Relaxed point defects in ZnMg3O4 (P63mc)

Each is one defect in a periodic cell, named by the atoms that it adds and removes. Nearby atoms may have rearranged, and its site needn't be the most stable one. Unless it was free, the lattice is the bulk crystal's, which may come from another functional.

O in place of one Mg atom (Mg35O49Zn12, charge -1, atomic moments summing to 0.9 μB), loosely relaxed in r2SCAN:
96
Lattice="0 0 -10.2149 0 -11.3173 0 -9.8011 -5.6587 0" pbc="T T T"
Mg -8.169 -10.381 -10.198
Mg -1.604 -10.36 -10.197
Mg -4.9 -10.325 -10.209
Mg -9.8 -7.566 -10.198
Mg -1.555 -4.774 -10.181
Zn -3.271 -12.999 -10.15
O -8.198 -16.047 -8.25
O -6.541 -13.171 -8.246
O -3.269 -13.19 -8.203
O -8.171 -10.386 -8.222
O -4.919 -10.382 -8.229
O -1.622 -10.392 -8.222
O -6.561 -7.564 -8.222
O -3.262 -7.54 -8.245
O -0.01 -7.545 -8.214
O -1.658 -4.727 -8.233
O -0.018 -1.879 -8.219
Zn -6.565 -15.077 -7.67
Mg -8.182 -12.27 -7.66
Mg -6.547 -9.427 -7.652
Zn -3.27 -9.429 -7.659
Mg 0 -9.425 -7.66
Mg -8.163 -6.605 -7.663
Mg -4.924 -6.625 -7.686
Mg -4.912 -12.264 -7.643
Mg -1.639 -12.26 -7.619
Mg -1.64 -6.615 -7.65
O -4.909 -4.715 -7.63
Mg -3.267 -3.757 -7.628
Zn -0.008 -3.778 -7.642
O -8.17 -12.242 -5.685
O -4.927 -12.242 -5.675
O -1.619 -12.242 -5.653
O -6.552 -9.475 -5.68
O -3.265 -9.451 -5.662
O -0.023 -9.449 -5.684
O -4.9 -6.717 -5.69
O -8.206 -6.601 -5.689
O -1.65 -6.599 -5.677
O -6.636 -15.039 -5.645
O 0.001 -3.782 -5.649
O -3.19 -3.739 -5.636
Mg -4.937 -4.73 -5.416
Mg -8.183 -16.035 -5.092
Zn -9.798 -13.21 -5.114
Mg -6.553 -13.203 -5.087
Zn -3.282 -13.188 -5.094
Mg -8.181 -10.377 -5.085
Mg -4.901 -10.36 -5.097
Mg -1.645 -10.366 -5.079
Zn -6.553 -7.559 -5.111
Mg -3.272 -7.571 -5.101
Mg -1.619 -4.723 -5.079
Mg -0.009 -1.905 -5.093
O -4.93 -4.746 -3.365
O -9.798 -13.211 -3.113
O -6.535 -13.159 -3.128
O -3.294 -13.194 -3.1
O -8.168 -10.386 -3.109
O -4.915 -10.363 -3.119
O -1.623 -10.383 -3.105
O -6.571 -7.555 -3.128
O -3.259 -7.531 -3.136
O -8.209 -4.748 -3.131
O -1.665 -4.741 -3.102
O -0.022 -1.885 -3.116
Mg -3.365 -3.804 -2.678
Mg -4.909 -12.247 -2.554
Mg -4.933 -6.567 -2.588
Mg -1.627 -6.626 -2.553
Zn -6.486 -3.81 -2.605
Mg -9.789 -15.087 -2.536
Mg -8.173 -12.276 -2.533
Mg -1.658 -12.273 -2.546
Mg -6.542 -9.41 -2.535
Zn -3.27 -9.411 -2.53
Mg -8.173 -6.614 -2.546
Zn -0.019 -3.782 -2.54
O -6.632 -15.01 -0.68
O -4.9 -6.858 -0.675
O -2.914 -3.513 -0.7
O -9.78 -15.117 -0.562
O -8.154 -12.246 -0.559
O -4.916 -12.214 -0.572
O -1.595 -12.234 -0.566
O -6.557 -9.472 -0.566
O -8.203 -6.614 -0.57
O -1.621 -6.617 -0.576
O -4.03 -4.456 -0.561
O -3.233 -9.462 -0.537
O -9.785 -9.442 -0.539
Zn -9.769 -13.23 -0.001
Mg -6.517 -13.229 -0.009
Mg -3.264 -7.558 -0.011
Zn -6.538 -7.535 -0.01
Mg -8.1 -4.728 -0.015

O in place of one Mg atom (Mg35O49Zn12, charge -3, atomic moments summing to 0.9 μB), relaxed in r2SCAN:
96
Lattice="0 0 -10.2149 0 -11.3173 0 -9.8011 -5.6587 0" pbc="T T T"
Mg -8.241 -10.388 -10.157
Mg -1.576 -10.373 -10.162
Zn -6.416 -7.442 -10.207
O -4.899 -6.167 -9.848
O -8.192 -16.022 -8.252
O -1.65 -4.706 -8.254
O -9.786 -13.196 -8.218
O -3.263 -13.153 -8.209
O -6.547 -13.14 -8.23
O -8.217 -10.401 -8.188
O -4.904 -10.376 -8.235
O -1.574 -10.394 -8.193
O -3.211 -7.58 -8.156
O -0.022 -1.876 -8.238
O -6.607 -7.575 -8.144
Mg -4.921 -6.562 -7.831
Zn -6.564 -15.052 -7.677
Mg -4.895 -12.246 -7.661
Zn -3.25 -9.465 -7.669
Mg -6.558 -9.447 -7.724
Mg -8.188 -6.586 -7.689
Mg -1.61 -6.587 -7.704
Mg -3.253 -3.718 -7.683
Mg -9.788 -15.061 -7.648
Mg -8.184 -12.259 -7.62
Mg -1.636 -12.258 -7.64
O -4.902 -4.644 -7.57
Zn -0.025 -3.762 -7.629
O -4.917 -12.207 -5.68
O -1.603 -12.211 -5.665
O -6.53 -9.482 -5.746
O -3.255 -9.466 -5.673
O -0.019 -9.409 -5.669
O -4.886 -6.666 -5.693
O -1.578 -6.55 -5.734
O -8.253 -6.541 -5.729
O -3.152 -3.697 -5.672
O -6.629 -15.001 -5.628
O -8.154 -12.205 -5.643
O -9.767 -9.4 -5.627
Mg -4.905 -4.677 -5.434
Zn -6.582 -7.55 -5.281
Mg -3.215 -7.554 -5.273
Mg -8.175 -16.002 -5.088
Zn -9.782 -13.179 -5.072
Mg -6.53 -13.166 -5.07
Zn -3.266 -13.157 -5.102
Mg -4.899 -10.323 -5.066
Mg -1.642 -10.343 -5.054
Mg -1.598 -4.69 -5.095
Mg -0.008 -1.867 -5.071
Mg -8.135 -10.323 -5.041
O -6.679 -7.498 -3.329
O -3.148 -7.504 -3.323
O -4.888 -4.708 -3.335
O -8.213 -16.023 -3.136
O -9.765 -13.158 -3.08
O -6.51 -13.114 -3.123
O -3.289 -13.141 -3.124
O -8.085 -10.303 -3.062
O -4.903 -10.299 -3.084
O -1.627 -10.334 -3.085
O -1.623 -4.703 -3.133
O -0.041 -1.845 -3.099
Mg -4.923 -6.642 -2.923
Mg -8.182 -6.573 -2.563
Mg -1.623 -6.582 -2.561
Zn -6.461 -3.782 -2.55
Mg -3.32 -3.75 -2.578
Mg -9.786 -15.047 -2.514
Mg -8.133 -12.209 -2.511
Mg -4.892 -12.192 -2.528
Mg -1.673 -12.226 -2.509
Zn -9.785 -9.419 -2.52
Zn -3.288 -9.282 -2.44
Mg -6.428 -9.207 -2.372
O -4.94 -7.725 -1.315
O -6.702 -14.925 -0.676
O -3.095 -3.619 -0.682
O -4.909 -12.173 -0.559
O -8.164 -6.602 -0.581
O -1.691 -6.599 -0.58
O -9.784 -15.101 -0.549
O -8.195 -12.229 -0.547
O -1.578 -12.215 -0.55
O -3.161 -9.46 -0.455
O -0.015 -3.78 -0.535
O -6.629 -9.506 -0.408
Mg -6.523 -13.177 -0.009
Zn -3.282 -13.186 -0.018
Mg -4.88 -10.284 -0.001
Mg -9.793 -7.561 -0.007
Mg -3.416 -7.485 -0.011
Zn -0.024 -7.546 -0.014
Mg -8.085 -4.697 -0.023
Mg -1.691 -4.693 -0.029

O in place of one Zn atom (Mg36O49Zn11, charge +2), loosely relaxed in r2SCAN:
96
Lattice="0 0 -10.2149 0 -11.3173 0 -9.8011 -5.6587 0" pbc="T T T"
Mg -6.464 -13.305 -10.195
Mg -4.911 -10.372 -10.202
Mg -1.686 -10.337 -10.211
Mg -8.047 -4.727 -10.194
Mg -4.857 -4.749 -10.214
Mg -0.01 -1.895 -10.203
O -8.168 -10.448 -8.264
O -1.573 -10.348 -8.257
O -8.2 -16.028 -8.238
O -6.556 -13.193 -8.242
O -3.27 -13.193 -8.244
O -4.911 -10.385 -8.232
O -6.55 -7.561 -8.245
O -3.269 -7.54 -8.247
O -4.883 -4.735 -8.24
O -1.644 -4.728 -8.246
O -0.002 -1.882 -8.234
Mg -4.888 -12.266 -7.668
Mg -1.643 -12.263 -7.684
Mg -6.548 -9.435 -7.682
Zn -3.271 -9.432 -7.662
Mg -8.161 -6.623 -7.671
Mg -4.924 -6.626 -7.677
Zn -6.516 -3.789 -7.659
Mg -3.266 -3.754 -7.68
Zn -0.002 -3.781 -7.665
Mg -1.686 -6.579 -7.636
Mg -9.788 -15.159 -7.497
O -9.798 -13.217 -7.468
Mg -8.11 -12.251 -7.522
O -4.903 -12.258 -5.695
O -6.545 -9.451 -5.701
O -9.795 -9.436 -5.673
O -3.271 -9.447 -5.671
O -8.179 -6.615 -5.698
O -4.914 -6.61 -5.702
O -6.519 -3.785 -5.674
O -3.271 -3.773 -5.704
O -1.628 -0.945 -5.705
O -1.749 -6.545 -5.64
O -9.798 -15.191 -5.472
O -8.082 -12.223 -5.511
Zn -0.05 -7.507 -5.391
Mg -6.457 -13.254 -5.074
Mg -4.911 -10.377 -5.122
Mg -1.715 -10.428 -5.06
Mg -8.172 -10.304 -5.056
Zn -6.539 -7.561 -5.113
Mg -3.327 -7.581 -5.103
Mg -8.079 -4.775 -5.077
Mg -4.885 -4.732 -5.125
Mg -1.637 -4.66 -5.104
Zn -3.267 -1.89 -5.116
Mg -0.007 -1.894 -5.122
O -0.079 -7.495 -3.379
O -6.521 -13.215 -3.1
O -3.269 -13.194 -3.115
O -8.172 -10.384 -3.068
O -4.931 -10.389 -3.14
O -1.634 -10.383 -3.072
O -6.551 -7.564 -3.113
O -3.305 -7.556 -3.142
O -8.147 -4.734 -3.102
O -4.869 -4.74 -3.145
O -1.654 -4.689 -3.141
O -0.007 -1.862 -3.14
Mg -9.788 -15.037 -2.943
Mg -8.215 -12.308 -2.868
Mg -4.889 -12.26 -2.553
Zn -3.303 -9.433 -2.554
Mg -4.927 -6.618 -2.565
Mg -1.675 -6.586 -2.648
Zn -6.489 -3.799 -2.552
Mg -3.275 -3.753 -2.557
Zn -0.031 -3.751 -2.557
Mg -6.536 -9.433 -2.539
Mg -8.167 -6.622 -2.549
Mg -1.642 -0.957 -2.539
O -9.559 -14.716 -0.724
O -8.355 -12.607 -0.703
O -1.8 -6.512 -0.687
O -4.947 -12.248 -0.575
O -1.599 -12.198 -0.561
O -6.583 -9.502 -0.561
O -3.284 -9.436 -0.557
O -8.208 -6.571 -0.569
O -4.92 -6.628 -0.582
O -6.468 -3.813 -0.558
O -3.261 -3.753 -0.575
O -0.011 -3.769 -0.562
O -9.479 -13.389 -0.159
Zn -3.266 -13.175 -0.011
Mg -8.238 -10.38 -0.004
Zn -6.563 -7.571 -0.011
Mg -3.294 -7.569 -0.004
Mg -1.632 -4.691 -0.002

O in place of one Zn atom (Mg36O49Zn11, charge -2), loosely relaxed in r2SCAN:
96
Lattice="0 0 -10.2149 0 -11.3173 0 -9.8011 -5.6587 0" pbc="T T T"
Zn -3.289 -13.193 -10.175
Mg -4.955 -10.399 -10.2
Zn -6.495 -7.587 -10.175
Mg -7.998 -4.8 -10.149
O -6.511 -13.186 -8.239
O -3.274 -13.193 -8.171
O -4.928 -10.379 -8.217
O -1.634 -10.38 -8.247
O -8.154 -10.337 -8.235
O -9.797 -7.498 -8.231
O -6.528 -7.533 -8.172
O -3.285 -7.532 -8.239
O -8.158 -4.73 -8.207
O -4.879 -4.716 -8.231
O -1.647 -4.676 -8.231
O -9.791 -13.192 -7.797
Zn -6.522 -15.063 -7.659
Mg -1.642 -12.251 -7.666
Mg -8.17 -12.245 -7.704
Zn -3.266 -9.417 -7.67
Mg -0.007 -9.408 -7.677
Mg -4.897 -6.596 -7.655
Mg -1.619 -6.592 -7.717
Zn 0.001 -3.753 -7.665
Mg -4.897 -12.255 -7.647
Mg -6.538 -9.411 -7.646
Mg -8.158 -6.61 -7.628
Mg -3.265 -3.753 -7.647
O -8.071 -12.189 -5.704
O -4.905 -12.234 -5.676
O -1.624 -12.25 -5.687
O -0.003 -9.519 -5.685
O -9.799 -9.393 -5.663
O -6.527 -9.415 -5.674
O -3.28 -9.424 -5.671
O -8.174 -6.593 -5.66
O -4.891 -6.575 -5.678
O -1.714 -6.538 -5.713
O -6.511 -3.762 -5.666
O -3.274 -3.766 -5.674
Zn -9.793 -13.18 -5.337
Mg -8.151 -16.012 -5.116
Mg -6.53 -13.195 -5.106
Zn -3.27 -13.187 -5.097
Mg -4.901 -10.356 -5.095
Mg -1.652 -10.363 -5.11
Mg -8.174 -10.347 -5.111
Zn -6.521 -7.527 -5.077
Mg -3.259 -7.539 -5.112
Mg -4.896 -4.702 -5.081
Mg -1.622 -4.698 -5.114
Mg -0.005 -1.868 -5.076
O -9.782 -13.159 -3.291
O -8.152 -16.004 -3.162
O -1.653 -10.368 -3.152
O -8.162 -10.337 -3.15
O -1.631 -4.691 -3.154
O -6.517 -13.188 -3.145
O -3.262 -13.187 -3.106
O -4.934 -10.376 -3.126
O -6.527 -7.52 -3.09
O -3.268 -7.534 -3.149
O -4.866 -4.718 -3.107
O 0.001 -1.821 -3.101
Zn -6.53 -15.07 -2.555
Mg -0.02 -9.342 -2.578
Zn -0.001 -3.754 -2.551
Mg -8.197 -12.255 -2.542
Mg -4.902 -12.258 -2.532
Mg -1.646 -12.223 -2.509
Mg -6.55 -9.412 -2.53
Zn -3.272 -9.415 -2.54
Mg -8.154 -6.552 -2.521
Mg -4.878 -6.604 -2.517
Mg -1.579 -6.618 -2.523
Mg -3.239 -3.756 -2.531
O -9.689 -15.905 -0.78
O -7.954 -12.126 -0.652
O -0.518 -8.819 -0.665
O -1.878 -6.424 -0.651
O -4.9 -12.264 -0.562
O -3.374 -9.454 -0.555
O -6.546 -9.432 -0.562
O -3.268 -3.733 -0.563
O -0.005 -3.712 -0.556
O -1.684 -12.271 -0.54
O -8.109 -6.658 -0.549
O -4.91 -6.603 -0.546
O -6.478 -3.783 -0.549
Mg -6.551 -13.202 -0.015
Mg -8.201 -10.372 -0.013
Mg -1.701 -10.334 -0.019
Mg -3.232 -7.562 -0.017
Mg -4.845 -4.722 -0.001
Mg -1.621 -4.685 -0.007
Mg -0.006 -1.835 -0.003

O in place of one Zn atom (Mg36O49Zn11, charge -4), loosely relaxed in r2SCAN:
96
Lattice="0 0 -10.2149 0 -11.3173 0 -9.8011 -5.6587 0" pbc="T T T"
Mg -4.894 -10.326 -10.207
Mg -0.034 -1.912 -10.209
Zn -3.231 -13.045 -10.137
Zn -6.655 -7.65 -10.133
O -1.352 -6.765 -10.043
O -4.848 -4.742 -8.283
O -6.457 -13.205 -8.227
O -8.13 -10.4 -8.224
O -4.913 -10.392 -8.22
O -1.583 -10.396 -8.228
O -3.316 -7.585 -8.202
O -9.788 -7.517 -8.222
O -8.118 -4.773 -8.224
O -1.625 -4.65 -8.204
O -3.243 -13.135 -8.132
O -6.581 -7.601 -8.128
Mg -1.501 -6.677 -8.048
Zn -9.783 -9.446 -7.686
Zn -3.232 -9.44 -7.688
Mg -4.923 -6.629 -7.749
Zn -6.477 -3.793 -7.703
Mg -3.253 -3.737 -7.744
Mg -9.743 -15.134 -7.639
O -9.684 -13.271 -7.598
Mg -8.102 -12.285 -7.642
Mg -4.867 -12.252 -7.614
Mg -6.526 -9.455 -7.617
Mg -8.155 -6.629 -7.615
Mg -1.608 -0.939 -7.62
O -4.896 -6.599 -5.754
O -1.693 -6.566 -5.8
O -3.268 -3.782 -5.753
O -3.251 -9.507 -5.69
O -9.726 -9.406 -5.689
O -6.501 -3.788 -5.697
O -9.769 -15.253 -5.636
O -4.863 -12.272 -5.64
O -8.011 -12.206 -5.639
O -6.484 -9.455 -5.64
O -8.14 -6.625 -5.641
O -1.587 -0.975 -5.644
Zn -0.012 -7.536 -5.393
Mg -3.241 -7.574 -5.263
Mg -1.594 -4.723 -5.262
Mg -6.485 -13.242 -5.085
Mg -8.139 -10.368 -5.075
Mg -4.863 -10.396 -5.056
Mg -1.625 -10.403 -5.077
Mg -9.763 -7.565 -5.057
Mg -8.106 -4.737 -5.085
Mg -4.869 -4.736 -5.138
Zn -3.228 -1.953 -5.05
Zn -6.462 -7.543 -5.047
O -3.256 -7.674 -3.311
O -1.518 -4.662 -3.311
O -0.031 -7.528 -3.224
O -4.903 -4.715 -3.194
O -6.496 -13.22 -3.135
O -8.111 -10.364 -3.122
O -4.903 -10.437 -3.091
O -1.61 -10.431 -3.127
O -9.747 -7.508 -3.093
O -6.429 -7.531 -3.057
O -8.129 -4.734 -3.136
O -3.227 -1.985 -3.062
Zn -3.235 -9.456 -2.557
Zn -9.771 -9.442 -2.556
Mg -1.689 -6.57 -2.593
Mg -9.776 -15.05 -2.547
Mg -8.191 -12.303 -2.547
Mg -4.86 -12.327 -2.511
Mg -6.503 -9.43 -2.503
Mg -8.09 -6.597 -2.511
Zn -6.495 -3.789 -2.538
Mg -1.62 -0.972 -2.503
Mg -4.686 -6.577 -2.399
Mg -3.183 -3.975 -2.4
O -3.075 -5.774 -1.438
O -9.71 -15.345 -0.67
O -7.904 -12.208 -0.669
O -4.872 -12.201 -0.551
O -3.26 -9.386 -0.564
O -8.202 -6.651 -0.552
O -0.038 -3.799 -0.563
O -1.596 -12.189 -0.544
O -6.578 -9.495 -0.542
O -6.419 -3.834 -0.546
O -5.074 -6.75 -0.375
O -3.223 -3.549 -0.382
Mg -4.727 -4.815 -0.096
Mg -6.48 -13.242 -0.012
Mg -8.231 -10.481 -0.007
Mg -1.567 -10.266 -0.011
Mg -3.167 -7.412 -0.048
Mg -1.697 -4.87 -0.047
Mg -8.102 -4.739 -0.01

O in place of one Zn atom (Mg36O49Zn11, charge +1, atomic moments summing to 0.9 μB), loosely relaxed in r2SCAN:
96
Lattice="0 0 -10.2149 0 -11.3173 0 -9.8011 -5.6587 0" pbc="T T T"
Mg -6.466 -13.309 -10.191
Mg -4.902 -10.374 -10.203
Mg -8.048 -4.731 -10.189
Mg -0.007 -1.898 -10.203
O -8.167 -10.446 -8.27
O -1.577 -10.348 -8.268
O -8.191 -16.038 -8.234
O -6.545 -13.193 -8.237
O -3.268 -13.186 -8.239
O -4.91 -10.383 -8.232
O -6.556 -7.566 -8.239
O -3.284 -7.539 -8.246
O -4.88 -4.735 -8.241
O -1.649 -4.714 -8.246
O -0.004 -1.883 -8.233
Mg -4.888 -12.262 -7.661
Mg -1.64 -12.252 -7.68
Mg -6.55 -9.441 -7.679
Zn -3.261 -9.429 -7.661
Mg -8.165 -6.622 -7.661
Mg -4.931 -6.625 -7.671
Mg -1.679 -6.583 -7.652
Zn -6.517 -3.789 -7.656
Zn 0 -3.787 -7.662
Mg -3.267 -3.748 -7.673
O -0.004 -7.55 -7.592
Mg -9.787 -15.131 -7.532
Mg -8.13 -12.265 -7.541
O -4.905 -12.255 -5.69
O -1.627 -12.253 -5.699
O -6.544 -9.455 -5.699
O -9.794 -9.435 -5.668
O -3.269 -9.448 -5.667
O -8.181 -6.614 -5.69
O -4.918 -6.607 -5.698
O -1.752 -6.541 -5.666
O -6.52 -3.787 -5.67
O -3.279 -3.769 -5.7
O -9.797 -15.183 -5.531
O -8.088 -12.226 -5.544
Zn -0.058 -7.509 -5.36
Mg -6.477 -13.244 -5.088
Mg -4.907 -10.375 -5.118
Mg -1.685 -10.406 -5.063
Mg -8.173 -10.328 -5.062
Zn -6.54 -7.564 -5.111
Mg -3.311 -7.569 -5.112
Mg -8.107 -4.758 -5.088
Mg -4.889 -4.731 -5.119
Mg -1.642 -4.676 -5.112
Zn -3.266 -1.886 -5.115
Mg -0.01 -1.893 -5.119
O -0.079 -7.501 -3.315
O -6.52 -13.214 -3.111
O -3.266 -13.187 -3.11
O -8.168 -10.393 -3.069
O -4.926 -10.386 -3.135
O -1.621 -10.378 -3.07
O -6.555 -7.567 -3.108
O -3.307 -7.55 -3.146
O -8.153 -4.732 -3.111
O -4.872 -4.74 -3.139
O -1.658 -4.69 -3.146
O -0.008 -1.867 -3.135
Mg -9.782 -15.018 -2.846
Mg -8.226 -12.321 -2.823
Mg -4.893 -12.261 -2.556
Zn -3.293 -9.426 -2.558
Mg -8.169 -6.617 -2.555
Mg -4.93 -6.62 -2.562
Mg -1.666 -6.592 -2.621
Zn -6.499 -3.796 -2.553
Zn -0.029 -3.763 -2.559
Mg -3.273 -3.75 -2.561
Mg -6.538 -9.435 -2.54
Mg -1.639 -0.951 -2.54
O -9.554 -14.802 -0.712
O -8.293 -12.618 -0.704
O -1.862 -6.478 -0.673
O -4.948 -12.248 -0.576
O -1.592 -12.189 -0.561
O -6.582 -9.512 -0.561
O -3.277 -9.435 -0.558
O -8.211 -6.575 -0.576
O -4.938 -6.628 -0.582
O -6.466 -3.819 -0.559
O -0.008 -3.775 -0.559
O -3.27 -3.738 -0.581
O -9.429 -13.427 -0.149
Zn -3.261 -13.165 -0.009
Mg -8.238 -10.409 -0.012
Mg -1.647 -10.308 -0.012
Zn -6.573 -7.578 -0.009
Mg -3.313 -7.565 -0.001
Mg -4.855 -4.75 -0.002
Mg -1.644 -4.678 -0.001

O in place of one Zn atom (Mg36O49Zn11, charge -1, atomic moments summing to 0.9 μB), loosely relaxed in r2SCAN:
96
Lattice="0 0 -10.2149 0 -11.3173 0 -9.8011 -5.6587 0" pbc="T T T"
Mg -1.702 -10.34 -10.158
Mg -8.064 -4.721 -10.197
O -0.433 -8.559 -10.12
O -8.193 -16.037 -8.241
O -6.509 -13.197 -8.24
O -4.925 -10.382 -8.245
O -1.639 -10.418 -8.185
O -8.153 -10.35 -8.243
O -9.799 -7.525 -8.238
O -6.541 -7.529 -8.217
O -3.287 -7.542 -8.235
O -4.888 -4.723 -8.242
O -1.653 -4.705 -8.236
O -3.266 -1.889 -8.22
O -0.007 -7.541 -7.785
Zn -6.532 -15.078 -7.664
Mg -8.163 -12.252 -7.719
Mg -4.886 -12.262 -7.669
Mg -6.537 -9.41 -7.672
Zn -3.282 -9.432 -7.66
Mg -8.166 -6.607 -7.659
Mg -4.912 -6.602 -7.667
Mg -1.646 -6.596 -7.674
Mg -3.272 -3.76 -7.666
Zn 0.001 -3.779 -7.664
Mg -0.02 -9.422 -7.635
Mg -1.643 -0.977 -7.649
O -8.088 -12.212 -5.711
O -4.899 -12.249 -5.693
O -6.529 -9.431 -5.696
O -3.29 -9.434 -5.666
O -8.182 -6.601 -5.685
O -4.897 -6.589 -5.69
O -1.705 -6.559 -5.677
O -6.521 -3.779 -5.67
O -3.275 -3.777 -5.69
O -0.002 -3.76 -5.667
O -1.619 -0.954 -5.678
O 0 -9.507 -5.617
Zn -9.785 -13.167 -5.293
Mg -6.527 -13.208 -5.124
Mg -8.172 -10.36 -5.123
Mg -4.911 -10.373 -5.105
Mg -1.671 -10.388 -5.127
Mg -9.8 -7.552 -5.09
Mg -3.277 -7.553 -5.111
Zn -6.53 -7.544 -5.112
Mg -8.136 -4.724 -5.114
Mg -4.897 -4.713 -5.101
Mg -1.63 -4.699 -5.113
Zn -3.269 -1.887 -5.105
O -9.789 -13.167 -3.226
O -6.522 -13.203 -3.16
O -8.16 -10.353 -3.16
O -1.643 -10.38 -3.151
O -3.266 -13.198 -3.111
O -4.931 -10.387 -3.13
O -6.526 -7.539 -3.116
O -3.272 -7.544 -3.145
O -8.159 -4.727 -3.136
O -4.873 -4.724 -3.123
O -1.637 -4.7 -3.147
O 0 -1.85 -3.115
Mg 0 -9.378 -2.767
Zn -6.521 -15.076 -2.557
Zn -9.795 -9.433 -2.553
Zn -3.283 -9.431 -2.556
Mg -8.15 -6.603 -2.553
Mg -1.602 -6.607 -2.569
Mg -8.179 -12.256 -2.534
Mg -4.905 -12.27 -2.547
Mg -1.647 -12.249 -2.539
Mg -6.548 -9.422 -2.548
Mg -4.891 -6.609 -2.543
Mg -3.248 -3.762 -2.546
O -9.778 -15.342 -0.744
O -1.831 -6.495 -0.656
O -4.864 -12.261 -0.576
O -1.611 -12.217 -0.561
O -7.93 -12.126 -0.65
O -3.314 -9.45 -0.566
O -9.795 -9.394 -0.559
O -6.535 -9.397 -0.577
O -8.174 -6.575 -0.577
O -4.899 -6.591 -0.57
O -6.487 -3.771 -0.559
O -3.241 -3.763 -0.574
Mg -6.519 -13.193 -0.013
Mg -8.173 -10.37 -0.016
Mg -4.936 -10.383 -0.013
Mg -3.259 -7.57 -0.005
Mg -9.797 -7.529 -0.002
Zn -6.526 -7.531 -0.004
Mg -4.86 -4.712 -0.007
Mg -1.598 -4.715 -0.003
Zn -3.239 -1.879 -0.009

O in place of one Zn atom (Mg36O49Zn11, charge -3, atomic moments summing to 0.9 μB), loosely relaxed in r2SCAN:
96
Lattice="0 0 -10.2149 0 -11.3173 0 -9.8011 -5.6587 0" pbc="T T T"
Zn -3.248 -13.089 -10.153
Zn -6.625 -7.614 -10.156
O -1.326 -6.779 -10.042
O -4.869 -4.734 -8.255
O -6.475 -13.209 -8.224
O -8.135 -10.384 -8.236
O -4.924 -10.394 -8.234
O -1.606 -10.399 -8.237
O -6.576 -7.585 -8.15
O -3.325 -7.571 -8.192
O -9.795 -7.518 -8.233
O -8.133 -4.762 -8.224
O -1.646 -4.656 -8.191
O -3.253 -13.146 -8.149
Mg -1.584 -6.632 -7.869
Mg -9.766 -15.107 -7.687
O -9.742 -13.236 -7.744
Mg -8.133 -12.281 -7.689
Zn -3.254 -9.458 -7.691
Zn -9.779 -9.436 -7.691
Mg -4.941 -6.614 -7.711
Zn -6.504 -3.789 -7.672
Mg -3.279 -3.731 -7.709
Mg -4.88 -12.255 -7.623
Mg -6.529 -9.443 -7.626
Mg -8.162 -6.622 -7.624
Mg -1.619 -0.943 -7.627
O -1.685 -6.571 -5.769
O -9.769 -15.206 -5.677
O -8.043 -12.222 -5.679
O -3.252 -9.503 -5.698
O -9.731 -9.408 -5.699
O -4.895 -6.588 -5.73
O -6.487 -3.797 -5.663
O -3.276 -3.78 -5.729
O -4.87 -12.27 -5.646
O -6.486 -9.45 -5.647
O -8.145 -6.618 -5.647
O -1.588 -0.97 -5.648
Zn -9.788 -13.2 -5.359
Mg -3.26 -7.585 -5.26
Mg -1.596 -4.7 -5.261
Mg -6.497 -13.237 -5.098
Mg -8.141 -10.376 -5.096
Mg -4.864 -10.396 -5.063
Mg -1.614 -10.39 -5.097
Mg -9.762 -7.565 -5.064
Mg -8.119 -4.726 -5.097
Mg -4.861 -4.737 -5.071
Zn -6.474 -7.541 -5.048
Zn -3.234 -1.935 -5.047
O -3.254 -7.669 -3.316
O -1.521 -4.665 -3.317
O -9.799 -13.202 -3.232
O -6.492 -13.23 -3.141
O -8.109 -10.376 -3.138
O -4.888 -10.44 -3.095
O -1.595 -10.425 -3.139
O -9.736 -7.519 -3.096
O -6.422 -7.536 -3.06
O -4.827 -4.757 -3.096
O -8.116 -4.732 -3.139
O -3.218 -1.986 -3.059
Mg -1.654 -6.59 -2.738
Zn -3.224 -9.463 -2.559
Zn -9.758 -9.449 -2.558
Mg -9.764 -15.06 -2.535
Mg -8.174 -12.303 -2.535
Mg -4.857 -12.334 -2.516
Mg -6.496 -9.437 -2.523
Mg -8.08 -6.599 -2.518
Zn -6.473 -3.798 -2.536
Mg -1.608 -0.973 -2.523
Mg -4.684 -6.628 -2.395
Mg -3.136 -3.946 -2.394
O -2.793 -5.933 -1.303
O -7.93 -12.19 -0.65
O -9.742 -15.329 -0.65
O -4.88 -12.219 -0.555
O -1.612 -12.224 -0.56
O -6.556 -9.465 -0.56
O -3.261 -9.395 -0.56
O -8.195 -6.636 -0.557
O -0.029 -3.796 -0.559
O -6.455 -3.815 -0.545
O -5.036 -6.695 -0.417
O -3.254 -3.607 -0.416
Mg -6.502 -13.232 -0.008
Mg -8.197 -10.442 -0.016
Mg -4.899 -10.344 -0.005
Mg -1.588 -10.315 -0.017
Mg -3.203 -7.471 -0.006
Mg -4.803 -4.771 -0.034
Mg -1.666 -4.808 -0.006
Mg -8.125 -4.727 -0.008
Mg -0.024 -1.902 -0.004
